Relaxed structures: Imma SiB3(110) on Fm-3m ZrO2(111)

2 cells of SiB3(110) on 8 of ZrO2(111), with [001] along [1-21]; the film is strained by +0.4% and −4.6% in the plane and +1.1% along its normal. The learned potential PET-MAD placed the film on the substrate, for up to three pairs of terminations. DFT then relaxed up to 6 Å on each side of the interface, with the rest of the substrate held and the rest of the film rigid, and the same atoms of each slab alone.

The strained slab of Imma SiB3(110) alone (168 B and 56 Si atoms), relaxed in r2SCAN+rVV10:
224
Lattice="0 6.2226 0 -14.3704 0 0 0 0 38.4" pbc="T T F"
B -14.23 1.347 7.226
B -7.045 4.46 7.225
B -12.857 0.582 7.524
B -12.882 2.169 7.494
B -5.671 3.695 7.524
B -5.696 5.282 7.493
Si -8.115 1.367 7.908
Si -0.929 4.477 7.907
B -14.359 2.802 8.077
B -7.174 5.915 8.076
B -7.122 3.034 8.158
B -14.307 6.144 8.158
Si -2.861 1.037 8.521
Si -10.045 4.148 8.521
B -0.934 1.391 8.618
B -8.118 4.504 8.617
B -11.907 1.394 8.68
B -4.722 4.507 8.68
Si -10.06 1.856 8.833
Si -2.874 4.968 8.832
B -12.862 2.853 9.09
B -5.676 5.966 9.09
B -5.63 3.102 9.162
B -12.815 6.212 9.162
Si -4.784 1.428 9.596
Si -11.969 4.537 9.596
B -0.023 2.363 9.825
B -7.208 5.476 9.824
B -14.359 0.461 9.872
B -7.174 3.574 9.873
B -12.934 1.433 10.172
B -5.749 4.546 10.172
B -9.245 1.438 10.647
B -2.061 4.549 10.647
B -7.807 0.447 10.924
B -0.622 3.558 10.924
B -7.768 2.371 10.966
B -0.583 5.482 10.967
Si -2.932 1.389 11.072
Si -10.117 4.5 11.072
B -9.349 0.003 11.646
B -2.164 3.114 11.646
B -9.282 2.817 11.722
B -2.097 5.929 11.722
Si -12.139 1.834 12.009
Si -4.954 4.945 12.009
B -10.233 1.403 12.179
B -6.899 1.381 12.156
B -14.084 4.493 12.156
B -3.048 4.514 12.179
Si -4.977 1.023 12.307
Si -12.162 4.134 12.307
B -0.669 3.081 12.633
B -7.854 6.192 12.633
B -7.798 2.763 12.692
B -0.613 5.874 12.692
Si -14.22 1.361 13.263
Si -7.035 4.473 13.263
B -9.376 0.421 13.381
B -9.335 2.349 13.408
B -2.191 3.532 13.381
B -2.15 5.46 13.408
B -7.913 1.363 13.724
B -0.728 4.474 13.724
B -4.236 1.366 14.136
B -11.422 4.478 14.136
B -2.762 0.428 14.473
B -2.811 2.351 14.45
B -9.947 3.54 14.473
B -9.996 5.462 14.45
Si -12.285 1.383 14.594
Si -5.1 4.495 14.594
B -4.36 2.77 15.166
B -11.461 3.088 15.207
B -11.545 5.881 15.166
B -4.276 6.199 15.207
Si -7.144 0.979 15.551
Si -14.33 4.09 15.551
B -5.228 1.375 15.682
B -1.935 1.404 15.689
B -12.413 4.487 15.682
B -9.12 4.515 15.689
Si -0.021 1.795 15.821
Si -7.206 4.906 15.821
B -2.801 0.005 16.204
B -2.886 2.802 16.16
B -9.987 3.117 16.204
B -10.071 5.913 16.16
Si -9.248 1.393 16.779
Si -2.063 4.504 16.779
B -4.348 0.428 16.922
B -4.397 2.348 16.897
B -11.533 3.54 16.922
B -11.583 5.46 16.897
B -2.924 1.413 17.231
B -10.109 4.524 17.231
B -13.62 1.412 17.648
B -6.435 4.523 17.648
B -12.197 0.425 17.964
B -12.153 2.356 17.992
B -5.011 3.536 17.964
B -4.968 5.467 17.992
Si -7.312 1.413 18.106
Si -0.127 4.524 18.106
B -13.735 0.012 18.678
B -13.677 2.812 18.718
B -6.55 3.123 18.678
B -6.492 5.923 18.718
Si -2.157 1.794 19.063
Si -9.342 4.905 19.063
B -11.337 1.366 19.209
B -0.24 1.412 19.191
B -7.425 4.523 19.191
B -4.152 4.477 19.209
Si -9.423 0.979 19.333
Si -2.238 4.09 19.333
B -12.213 2.763 19.719
B -5.085 3.074 19.681
B -5.028 5.874 19.719
B -12.27 6.185 19.681
Si -4.264 1.361 20.29
Si -11.45 4.473 20.29
B -13.791 0.421 20.408
B -13.75 2.349 20.435
B -6.606 3.532 20.408
B -6.565 5.46 20.435
B -12.328 1.363 20.751
B -5.143 4.474 20.751
B -8.652 1.366 21.163
B -1.466 4.478 21.163
B -7.177 0.428 21.5
B -7.226 2.351 21.477
B -14.363 3.54 21.5
B -0.041 5.462 21.477
Si -2.329 1.383 21.621
Si -9.515 4.495 21.621
B -8.775 2.77 22.193
B -1.506 3.088 22.234
B -1.59 5.881 22.193
B -8.691 6.199 22.234
Si -11.559 0.979 22.578
Si -4.374 4.09 22.578
B -9.643 1.375 22.709
B -6.35 1.404 22.716
B -13.535 4.515 22.716
B -2.458 4.487 22.709
Si -4.436 1.795 22.848
Si -11.621 4.906 22.848
B -7.216 0.005 23.231
B -7.301 2.802 23.187
B -0.031 3.117 23.231
B -0.116 5.913 23.187
Si -13.664 1.393 23.806
Si -6.478 4.504 23.806
B -8.763 0.428 23.949
B -8.813 2.348 23.924
B -1.578 3.54 23.949
B -1.627 5.46 23.924
B -7.339 1.413 24.258
B -0.154 4.524 24.258
B -3.665 1.412 24.675
B -10.85 4.523 24.675
B -2.241 0.425 24.991
B -2.198 2.356 25.019
B -9.427 3.536 24.991
B -9.383 5.467 25.019
Si -11.727 1.413 25.133
Si -4.542 4.524 25.133
B -3.779 0.012 25.705
B -3.721 2.812 25.744
B -10.965 3.123 25.705
B -10.907 5.923 25.744
Si -6.586 1.785 26.08
Si -13.771 4.896 26.08
B -4.665 1.404 26.23
B -1.355 1.375 26.217
B -11.85 4.515 26.23
B -8.54 4.487 26.217
Si -13.802 0.983 26.39
Si -6.617 4.094 26.39
B -2.234 2.776 26.732
B -9.488 3.082 26.672
B -9.419 5.887 26.732
B -2.303 6.193 26.672
Si -8.627 1.387 27.272
Si -1.442 4.498 27.272
B -3.812 0.408 27.437
B -10.997 3.519 27.437
B -3.769 2.345 27.464
B -10.954 5.456 27.464
B -2.327 1.353 27.736
B -9.512 4.464 27.736
B -13.034 1.341 28.263
B -5.849 4.452 28.263
B -11.557 0.387 28.594
B -11.595 2.341 28.564
B -4.372 3.499 28.594
B -4.409 5.452 28.564
Si -6.791 1.338 28.797
Si -13.976 4.449 28.797
B -13.148 2.779 29.289
B -5.909 3.018 29.317
B -5.963 5.89 29.289
B -13.094 6.129 29.317
Si -1.557 0.97 29.56
Si -8.742 4.081 29.56
Si -8.774 1.792 29.747
Si -1.588 4.904 29.747
B -14.056 1.355 29.757
B -10.666 1.361 29.81
B -6.871 4.467 29.757
B -3.481 4.473 29.81
B -11.636 2.848 30.309
B -4.394 3.027 30.344
B -4.451 5.959 30.309
B -11.579 6.138 30.344
Si -3.435 1.374 30.664
Si -10.62 4.486 30.664
B -13.07 0.555 30.912
B -13.098 2.172 30.905
B -5.885 3.666 30.912
B -5.913 5.284 30.905
B -11.704 1.389 31.174
B -4.519 4.5 31.174
